Relaxed structures from a DFT study of these cases:
- interstitial Cl in Mo3Al (Pm-3n)
- Cl on Al's site in Mo3Al (Pm-3n)
- off-center Cl on Mo's site in Mo3Al (Pm-3n)

They can include metastable forms and reference structures, such as a clean host or a free molecule. Learned potentials proposed many of the starting structures, and made any amorphous part.

A periodic cell (Al54ClMo162), relaxed in r2SCAN:
217
Lattice="14.8408 0 0 0 14.8408 0 0 0 14.8408" pbc="T T T"
Al 9.894 0.012 0.001
Mo 12.347 1.254 0.005
Mo 12.334 6.217 -0.001
Mo 2.475 8.657 -0.001
Mo 7.421 8.658 -0.001
Mo 12.36 8.674 -0.001
Al 0.001 9.894 0.012
Al 4.952 9.884 0.002
Al 9.893 9.901 0.001
Mo 12.369 11.135 0.006
Mo 2.522 13.57 0.014
Mo 12.34 13.604 0.012
Cl 1.237 1.237 1.237
Mo 4.968 2.469 1.219
Mo 9.876 2.484 1.23
Mo 14.526 2.788 1.237
Mo 4.942 7.414 1.234
Mo 9.883 7.431 1.237
Mo 14.83 7.438 1.243
Mo 4.969 12.345 1.237
Mo 9.9 12.372 1.24
Mo 0.005 12.347 1.254
Mo 8.657 -0.001 2.475
Mo 13.57 0.014 2.522
Al 7.42 2.473 2.462
Al 12.269 2.492 2.519
Mo 6.179 4.946 2.467
Mo 1.219 4.968 2.469
Mo 3.711 4.974 2.462
Mo 8.64 4.954 2.475
Mo 11.097 4.98 2.474
Mo 13.562 5.009 2.483
Al 2.462 7.42 2.473
Al 7.413 7.421 2.472
Al 12.35 7.446 2.48
Mo 1.23 9.876 2.484
Mo 3.721 9.865 2.478
Mo 6.188 9.889 2.477
Mo 8.656 9.894 2.475
Mo 11.123 9.902 2.478
Mo 13.596 9.887 2.483
Al 2.519 12.269 2.492
Al 7.43 12.362 2.472
Al 12.377 12.367 2.484
Mo 3.745 14.792 2.459
Mo 6.193 14.833 2.478
Mo 11.121 14.837 2.481
Al 2.583 2.583 2.583
Mo 1.237 14.526 2.788
Mo 4.974 2.462 3.711
Mo 9.865 2.478 3.721
Mo 14.792 2.459 3.745
Mo 4.945 7.414 3.71
Mo 9.882 7.427 3.714
Mo 14.831 7.427 3.719
Mo 4.96 12.36 3.719
Mo 9.896 12.371 3.713
Mo 14.831 12.305 3.752
Mo 7.414 1.234 4.942
Mo 7.414 3.71 4.945
Al 4.94 4.94 4.94
Al 14.83 4.947 4.937
Al 9.883 4.951 4.95
Mo 2.467 6.179 4.946
Mo 7.413 6.182 4.946
Mo 7.418 8.655 4.948
Mo 7.421 11.127 4.948
Mo 7.419 13.601 4.943
Al 4.937 14.83 4.947
Al 9.884 0.002 4.952
Mo 2.469 1.219 4.968
Mo 12.345 1.237 4.969
Mo 2.462 3.711 4.974
Mo 12.36 3.719 4.96
Mo 12.35 6.192 4.959
Mo 2.475 8.64 4.954
Mo 12.358 8.657 4.956
Al 4.95 9.883 4.951
Al 9.888 9.896 4.951
Al 14.835 9.868 4.964
Mo 2.474 11.097 4.98
Mo 12.356 11.122 4.964
Mo 2.483 13.562 5.009
Mo 12.354 13.595 4.955
Al 14.795 14.823 5.045
Mo 4.946 2.467 6.179
Mo 9.889 2.477 6.188
Mo 14.833 2.478 6.193
Mo 4.946 7.413 6.182
Mo 9.889 7.423 6.186
Mo 14.836 7.412 6.191
Mo -0.001 12.334 6.217
Mo 4.959 12.35 6.192
Mo 9.894 12.367 6.187
Mo 8.658 -0.001 7.421
Al 2.473 2.462 7.42
Al 7.421 2.472 7.413
Al 12.362 2.472 7.43
Mo 1.234 4.942 7.414
Mo 3.71 4.945 7.414
Mo 6.182 4.946 7.413
Mo 8.655 4.948 7.418
Mo 11.127 4.948 7.421
Mo 13.601 4.943 7.419
Al 2.472 7.413 7.421
Al 7.419 7.419 7.419
Al 12.364 7.418 7.427
Mo 1.237 9.883 7.431
Mo 3.714 9.882 7.427
Mo 6.186 9.889 7.423
Mo 8.657 9.892 7.423
Mo 11.128 9.891 7.426
Mo 13.6 9.887 7.433
Al 2.48 12.35 7.446
Al 7.427 12.364 7.418
Al 12.365 12.363 7.431
Mo 1.243 14.83 7.438
Mo 3.719 14.831 7.427
Mo 6.191 14.836 7.412
Mo 11.126 14.838 7.426
Mo 13.593 14.836 7.449
Mo 4.954 2.475 8.64
Mo -0.001 2.475 8.657
Mo 9.894 2.475 8.656
Mo -0.001 7.421 8.658
Mo 4.948 7.418 8.655
Mo 9.892 7.423 8.657
Mo -0.001 12.36 8.674
Mo 4.956 12.358 8.657
Mo 9.896 12.366 8.659
Al 0.012 0.001 9.894
Al 9.901 0.001 9.893
Mo 2.484 1.23 9.876
Mo 7.431 1.237 9.883
Mo 12.372 1.24 9.9
Mo 2.478 3.721 9.865
Mo 7.427 3.714 9.882
Mo 12.371 3.713 9.896
Al 4.951 4.95 9.883
Al 0.002 4.952 9.884
Al 9.896 4.951 9.888
Mo 2.477 6.188 9.889
Mo 7.423 6.186 9.889
Mo 12.367 6.187 9.894
Mo 2.475 8.656 9.894
Mo 7.423 8.657 9.892
Mo 12.366 8.659 9.896
Al 0.001 9.893 9.901
Al 4.951 9.888 9.896
Al 9.895 9.895 9.895
Mo 2.478 11.123 9.902
Mo 7.426 11.128 9.891
Mo 12.368 11.132 9.901
Mo 2.483 13.596 9.887
Mo 7.433 13.6 9.887
Mo 12.37 13.604 9.9
Al 4.964 14.835 9.868
Mo 4.98 2.474 11.097
Mo 9.902 2.478 11.123
Mo 14.837 2.481 11.121
Mo 4.948 7.421 11.127
Mo 9.891 7.426 11.128
Mo 14.838 7.426 11.126
Mo 0.006 12.369 11.135
Mo 4.964 12.356 11.122
Mo 9.901 12.368 11.132
Mo 1.254 0.005 12.347
Mo 6.217 -0.001 12.334
Mo 13.604 0.012 12.34
Al 2.492 2.519 12.269
Al 7.446 2.48 12.35
Mo 1.237 4.969 12.345
Mo 3.752 14.831 12.305
Mo 8.674 -0.001 12.36
Mo 11.135 0.006 12.369
Al 12.367 2.484 12.377
Mo 3.719 4.96 12.36
Mo 6.192 4.959 12.35
Mo 8.657 4.956 12.358
Mo 11.122 4.964 12.356
Mo 13.595 4.955 12.354
Al 2.472 7.43 12.362
Al 7.418 7.427 12.364
Al 12.363 7.431 12.365
Mo 1.24 9.9 12.372
Mo 3.713 9.896 12.371
Mo 6.187 9.894 12.367
Mo 8.659 9.896 12.366
Mo 11.132 9.901 12.368
Mo 13.604 9.9 12.37
Al 2.484 12.377 12.367
Al 7.431 12.365 12.363
Al 12.374 12.374 12.374
Mo 0.014 2.522 13.57
Mo 5.009 2.483 13.562
Mo 9.887 2.483 13.596
Mo 4.943 7.419 13.601
Mo 9.887 7.433 13.6
Mo 14.836 7.449 13.593
Mo 0.012 12.34 13.604
Mo 4.955 12.354 13.595
Mo 9.9 12.37 13.604
Mo 2.788 1.237 14.526
Al 14.731 14.731 14.731
Mo 7.438 1.243 14.83
Mo 2.459 3.745 14.792
Mo 7.427 3.719 14.831
Mo 12.305 3.752 14.831
Al 4.947 4.937 14.83
Al 9.868 4.964 14.835
Al 14.823 5.045 14.795
Mo 2.478 6.193 14.833
Mo 7.412 6.191 14.836
Mo 2.481 11.121 14.837
Mo 7.426 11.126 14.838
Mo 7.449 13.593 14.836
Al 5.045 14.795 14.823

A periodic cell (Al53ClMo162), relaxed in r2SCAN:
216
Lattice="14.8408 0 0 0 14.8408 0 0 0 14.8408" pbc="T T T"
Cl 0.371 0.242 0
Mo 7.42 1.238 0
Mo 12.338 1.221 0
Mo 2.572 1.288 0
Mo 2.498 3.738 0
Mo 7.428 3.713 0
Mo 12.364 3.703 0
Al 0.002 4.942 0
Al 9.899 4.944 0
Al 4.96 4.954 0
Mo 2.475 6.196 0
Mo 7.427 6.185 0
Mo 12.371 6.181 0
Mo 2.476 8.658 0
Mo 7.421 8.657 0
Mo 12.363 8.658 0
Al 4.95 9.894 0
Al 9.891 9.892 0
Al 14.837 9.888 0
Mo 2.48 11.123 0
Mo 7.419 11.13 0
Mo 12.355 11.13 0
Mo 2.517 13.576 0
Mo 7.417 13.603 0
Mo 12.349 13.609 0
Al 4.961 14.838 0
Al 9.887 14.837 0
Mo 4.96 2.481 1.239
Mo 9.9 2.472 1.237
Mo -0.001 7.415 1.236
Mo 4.949 7.424 1.237
Mo 9.896 7.419 1.237
Mo 14.826 12.341 1.231
Mo 4.946 12.367 1.238
Mo 9.889 12.363 1.237
Mo 0.006 2.503 1.258
Mo 1.224 -0.001 2.479
Mo 3.715 0.002 2.481
Mo 6.188 0.002 2.475
Mo 11.123 0 2.483
Al 2.485 2.481 2.481
Al 7.429 2.475 2.474
Al 12.371 2.472 2.475
Mo 1.239 4.95 2.476
Mo 6.187 4.949 2.476
Mo 8.659 4.948 2.474
Mo 11.131 4.944 2.474
Mo 13.605 4.943 2.472
Mo 3.716 4.952 2.475
Al 2.473 7.424 2.476
Al 7.422 7.421 2.473
Al 12.368 7.42 2.473
Mo 1.237 9.893 2.475
Mo 3.711 9.894 2.474
Mo 6.183 9.894 2.475
Mo 8.656 9.893 2.474
Mo 11.128 9.89 2.473
Mo 13.603 9.897 2.472
Al 2.471 12.368 2.473
Al 7.419 12.366 2.474
Al 12.359 12.364 2.474
Mo 8.658 14.838 2.476
Mo 13.585 14.833 2.502
Mo 0.003 2.483 3.72
Mo 4.951 2.476 3.713
Mo 9.894 2.472 3.712
Mo -0.001 7.419 3.71
Mo 4.948 7.422 3.711
Mo 9.895 7.419 3.711
Mo 4.944 12.366 3.712
Mo 9.889 12.366 3.712
Mo 14.838 12.359 3.708
Al 4.946 0 4.949
Mo 2.474 1.237 4.945
Mo 7.42 1.236 4.947
Mo 12.366 1.236 4.949
Mo 2.474 3.713 4.949
Mo 7.421 3.711 4.948
Mo 12.366 3.71 4.948
Al 4.948 4.948 4.948
Al 9.894 4.946 4.947
Al -0.001 4.95 4.948
Mo 2.474 6.184 4.947
Mo 7.421 6.184 4.947
Mo 12.366 6.183 4.947
Mo 2.473 8.658 4.948
Mo 7.42 8.657 4.947
Mo 12.366 8.655 4.947
Al 4.946 9.894 4.948
Al 9.893 9.893 4.947
Al 14.839 9.892 4.946
Mo 2.471 11.129 4.946
Mo 7.419 11.13 4.948
Mo 12.365 11.129 4.948
Mo 2.471 13.603 4.941
Mo 7.419 13.604 4.947
Mo 12.367 13.603 4.945
Al 0.003 14.839 4.942
Al 9.892 -0.001 4.951
Mo -0.001 2.474 6.187
Mo 4.946 2.475 6.184
Mo 9.894 2.473 6.184
Mo 0 7.421 6.184
Mo 4.947 7.421 6.184
Mo 9.894 7.42 6.184
Mo 4.945 12.366 6.184
Mo 9.893 12.366 6.184
Mo 14.838 12.366 6.182
Mo 1.234 -0.001 7.42
Mo 3.707 -0.001 7.42
Mo 6.182 0 7.42
Mo 8.655 -0.001 7.42
Mo 11.13 -0.001 7.42
Al 2.473 2.473 7.42
Al 7.42 2.472 7.42
Al 12.366 2.473 7.42
Mo 1.236 4.948 7.42
Mo 3.71 4.948 7.42
Mo 6.184 4.947 7.42
Mo 8.657 4.946 7.42
Mo 11.13 4.947 7.42
Mo 13.604 4.947 7.42
Al 2.473 7.42 7.42
Al 7.42 7.42 7.42
Al 12.367 7.42 7.42
Mo 1.235 9.894 7.42
Mo 3.709 9.894 7.42
Mo 6.182 9.894 7.42
Mo 8.656 9.894 7.42
Mo 11.129 9.893 7.42
Mo 13.603 9.894 7.42
Al 2.47 12.367 7.42
Al 7.419 12.368 7.42
Al 12.366 12.367 7.42
Mo 13.605 14.839 7.42
Mo -0.001 2.474 8.654
Mo 4.946 2.475 8.657
Mo 9.894 2.473 8.656
Mo 0 7.421 8.657
Mo 4.947 7.421 8.657
Mo 9.894 7.42 8.657
Mo 4.945 12.366 8.656
Mo 9.893 12.366 8.656
Mo 14.838 12.366 8.658
Al 4.946 0 9.892
Al 9.892 -0.001 9.89
Mo 2.474 1.237 9.896
Mo 7.42 1.236 9.893
Mo 12.366 1.236 9.892
Mo 2.474 3.713 9.892
Mo 7.421 3.711 9.893
Mo 12.366 3.71 9.893
Al 4.948 4.948 9.892
Al 9.894 4.946 9.893
Al -0.001 4.95 9.892
Mo 2.474 6.184 9.894
Mo 7.421 6.184 9.893
Mo 12.366 6.183 9.894
Mo 2.473 8.658 9.893
Mo 7.42 8.657 9.894
Mo 12.366 8.655 9.894
Al 4.946 9.894 9.893
Al 9.893 9.893 9.894
Al 14.839 9.892 9.895
Mo 2.471 11.129 9.895
Mo 7.419 11.13 9.893
Mo 12.365 11.129 9.893
Mo 2.471 13.603 9.9
Mo 7.419 13.604 9.893
Mo 12.367 13.603 9.896
Al 0.003 14.839 9.899
Mo 0.003 2.483 11.121
Mo 4.951 2.476 11.128
Mo 9.894 2.472 11.129
Mo -0.001 7.419 11.131
Mo 4.948 7.422 11.13
Mo 9.895 7.419 11.13
Mo 4.944 12.366 11.129
Mo 9.889 12.366 11.129
Mo 14.838 12.359 11.133
Mo 13.585 14.833 12.339
Mo 1.224 -0.001 12.362
Mo 3.715 0.002 12.36
Mo 6.188 0.002 12.366
Mo 11.123 0 12.358
Al 2.485 2.481 12.36
Al 7.429 2.475 12.367
Al 12.371 2.472 12.365
Mo 1.239 4.95 12.365
Mo 6.187 4.949 12.364
Mo 8.659 4.948 12.366
Mo 11.131 4.944 12.367
Mo 13.605 4.943 12.368
Mo 3.716 4.952 12.366
Al 2.473 7.424 12.365
Al 7.422 7.421 12.367
Al 12.368 7.42 12.368
Mo 1.237 9.893 12.365
Mo 3.711 9.894 12.367
Mo 6.183 9.894 12.366
Mo 8.656 9.893 12.367
Mo 11.128 9.89 12.367
Mo 13.603 9.897 12.368
Al 2.471 12.368 12.368
Al 7.419 12.366 12.367
Al 12.359 12.364 12.367
Mo 8.658 14.838 12.364
Mo 0.006 2.503 13.582
Mo 4.96 2.481 13.601
Mo 9.9 2.472 13.603
Mo -0.001 7.415 13.605
Mo 4.949 7.424 13.604
Mo 9.896 7.419 13.604
Mo 14.826 12.341 13.61
Mo 4.946 12.367 13.603
Mo 9.889 12.363 13.604

A periodic cell (Al54ClMo161), relaxed in r2SCAN:
216
Lattice="14.8408 0 0 0 14.8408 0 0 0 14.8408" pbc="T T T"
Al 4.957 0.008 0.008
Al 9.91 -0.001 0.009
Mo 7.427 1.238 0.003
Mo 12.393 1.23 0.003
Mo 7.429 3.713 -0.001
Mo 12.378 3.708 0.004
Al 9.899 4.944 0.001
Mo 12.369 6.181 0
Mo 12.363 8.654 0.001
Al 4.945 9.903 0
Al 9.892 9.895 0.002
Al 14.837 9.887 0.001
Mo 2.467 11.135 0.005
Mo 7.42 11.134 0.002
Mo 12.362 11.125 0.004
Mo 7.42 13.608 0.005
Mo 12.386 13.6 0.004
Al 0.049 14.821 0.016
Mo 4.965 2.494 1.224
Mo 9.912 2.466 1.239
Mo 14.827 2.501 1.203
Mo 0 7.417 1.233
Mo 4.95 7.432 1.233
Mo 9.894 7.419 1.237
Mo 14.8 12.319 1.242
Mo 4.922 12.376 1.235
Mo 9.892 12.373 1.24
Al 2.555 2.61 2.414
Mo 6.148 0.008 2.471
Al 7.432 2.468 2.471
Al 12.38 2.453 2.479
Mo 8.661 4.948 2.472
Mo 11.136 4.938 2.476
Mo 13.61 4.943 2.479
Mo 1.241 4.978 2.468
Mo 3.725 4.997 2.467
Mo 6.193 4.952 2.469
Al 2.473 7.449 2.469
Al 7.421 7.426 2.472
Al 12.367 7.413 2.475
Mo 1.228 9.893 2.474
Mo 3.702 9.918 2.473
Mo 6.179 9.902 2.473
Mo 8.65 9.901 2.474
Mo 11.125 9.889 2.476
Mo 13.596 9.882 2.474
Al 2.412 12.407 2.468
Al 7.4 12.379 2.473
Al 12.357 12.374 2.48
Mo 3.634 14.822 2.459
Mo 8.656 14.836 2.47
Mo 11.159 14.836 2.478
Mo 13.671 14.825 2.454
Cl 1.224 0.596 2.893
Mo 4.948 2.487 3.697
Mo 9.904 2.466 3.71
Mo 14.818 2.543 3.732
Mo -0.001 7.414 3.711
Mo 4.949 7.43 3.709
Mo 9.892 7.419 3.711
Mo 14.789 12.288 3.722
Mo 4.917 12.374 3.707
Mo 9.887 12.371 3.711
Al 4.93 0.007 4.927
Al 9.887 -0.001 4.942
Mo 7.411 1.236 4.939
Mo 7.419 3.71 4.943
Mo 12.371 3.708 4.95
Al 9.893 4.942 4.947
Al 4.952 4.953 4.944
Mo 2.477 6.187 4.941
Mo 7.422 6.186 4.945
Mo 7.417 8.659 4.948
Mo 12.357 8.651 4.95
Al 4.943 9.899 4.946
Al 9.885 9.893 4.949
Mo 2.46 11.116 4.944
Mo 7.414 11.133 4.944
Mo 7.403 13.607 4.94
Mo 2.475 1.236 4.981
Mo 12.372 1.224 4.961
Mo 2.48 3.718 4.951
Al 0.001 4.963 4.958
Mo 12.362 6.18 4.952
Mo 2.471 8.654 4.953
Al 14.83 9.869 4.953
Mo 12.353 11.12 4.952
Mo 2.495 13.562 5
Mo 12.354 13.592 4.966
Al 14.792 14.777 5.038
Mo 4.938 2.473 6.18
Mo 9.894 2.469 6.184
Mo 14.834 2.475 6.191
Mo 4.946 7.424 6.183
Mo 9.891 7.417 6.185
Mo 14.837 7.419 6.191
Mo 14.833 12.343 6.197
Mo 4.941 12.371 6.183
Mo 9.886 12.367 6.186
Mo 3.706 0.003 7.418
Mo 6.179 0 7.412
Mo 8.655 -0.001 7.42
Al 2.471 2.475 7.425
Al 7.419 2.472 7.415
Al 12.362 2.471 7.427
Mo 1.237 4.946 7.422
Mo 3.71 4.948 7.416
Mo 6.185 4.947 7.418
Mo 8.657 4.946 7.419
Mo 11.129 4.945 7.422
Mo 13.603 4.944 7.424
Al 2.472 7.417 7.421
Al 7.419 7.42 7.42
Al 12.364 7.416 7.424
Mo 1.233 9.887 7.422
Mo 3.708 9.89 7.422
Mo 6.182 9.896 7.418
Mo 8.653 9.894 7.421
Mo 11.126 9.889 7.423
Mo 13.598 9.887 7.427
Al 2.47 12.357 7.431
Al 7.417 12.368 7.418
Al 12.36 12.359 7.43
Mo 1.234 14.83 7.445
Mo 11.124 14.837 7.424
Mo 13.595 14.834 7.451
Mo 4.95 2.477 8.651
Mo 9.892 2.472 8.659
Mo 14.839 2.468 8.66
Mo 4.948 7.422 8.655
Mo 9.892 7.42 8.658
Mo 14.839 7.417 8.66
Mo 4.947 12.366 8.655
Mo 9.889 12.365 8.661
Mo 14.837 12.363 8.665
Al 4.948 0.001 9.886
Al 9.893 -0.001 9.898
Mo 2.473 1.237 9.885
Mo 7.423 1.237 9.891
Mo 12.366 1.234 9.901
Mo 2.477 3.716 9.887
Mo 7.423 3.711 9.89
Mo 12.368 3.709 9.898
Al 0.001 4.947 9.894
Al 4.95 4.95 9.889
Al 9.895 4.946 9.895
Mo 2.476 6.185 9.892
Mo 7.422 6.184 9.893
Mo 12.366 6.181 9.896
Mo 2.475 8.657 9.894
Mo 7.42 8.658 9.893
Mo 12.365 8.654 9.897
Al -0.001 9.889 9.896
Al 4.948 9.895 9.893
Al 9.893 9.892 9.896
Mo 2.473 11.125 9.897
Mo 7.421 11.131 9.894
Mo 12.366 11.126 9.901
Mo 2.474 13.6 9.89
Mo 7.421 13.604 9.893
Mo 12.364 13.6 9.902
Al -0.001 14.835 9.912
Mo 0.001 2.476 11.125
Mo 4.958 2.476 11.122
Mo 9.898 2.473 11.132
Mo -0.001 7.419 11.131
Mo 4.949 7.423 11.128
Mo 9.894 7.419 11.132
Mo -0.001 12.36 11.136
Mo 4.95 12.368 11.128
Mo 9.893 12.365 11.133
Al 2.483 2.481 12.334
Mo 1.244 -0.001 12.358
Mo 3.718 0.002 12.354
Mo 6.189 0.003 12.362
Mo 8.663 0 12.373
Al 7.429 2.475 12.366
Al 12.372 2.471 12.372
Mo 1.24 4.949 12.363
Mo 6.189 4.95 12.362
Mo 8.662 4.948 12.368
Mo 11.134 4.944 12.37
Mo 13.608 4.946 12.366
Mo 3.717 4.954 12.36
Al 2.474 7.422 12.364
Al 7.421 7.423 12.366
Al 12.367 7.418 12.369
Mo 1.236 9.895 12.369
Mo 3.71 9.895 12.366
Mo 6.184 9.897 12.369
Mo 8.657 9.895 12.369
Mo 11.13 9.894 12.37
Mo 13.603 9.891 12.368
Al 2.476 12.367 12.362
Al 7.422 12.369 12.368
Al 12.368 12.365 12.374
Mo 11.134 14.839 12.373
Mo 13.61 14.839 12.382
Mo 0.016 2.467 13.592
Mo 4.96 2.479 13.591
Mo 9.902 2.47 13.606
Mo 0.001 7.421 13.601
Mo 4.948 7.429 13.6
Mo 9.894 7.42 13.604
Mo 0.004 12.368 13.605
Mo 4.951 12.372 13.6
Mo 9.893 12.369 13.607
Mo 2.529 1.246 14.742
Mo 2.485 3.722 14.815
Al 0.006 4.948 14.836
Al 4.955 4.958 14.832
Mo 2.478 6.192 14.839
Mo 7.426 6.188 14.839
Mo 2.474 8.665 14.833
Mo 7.421 8.661 14.839
Mo 2.511 13.612 14.789
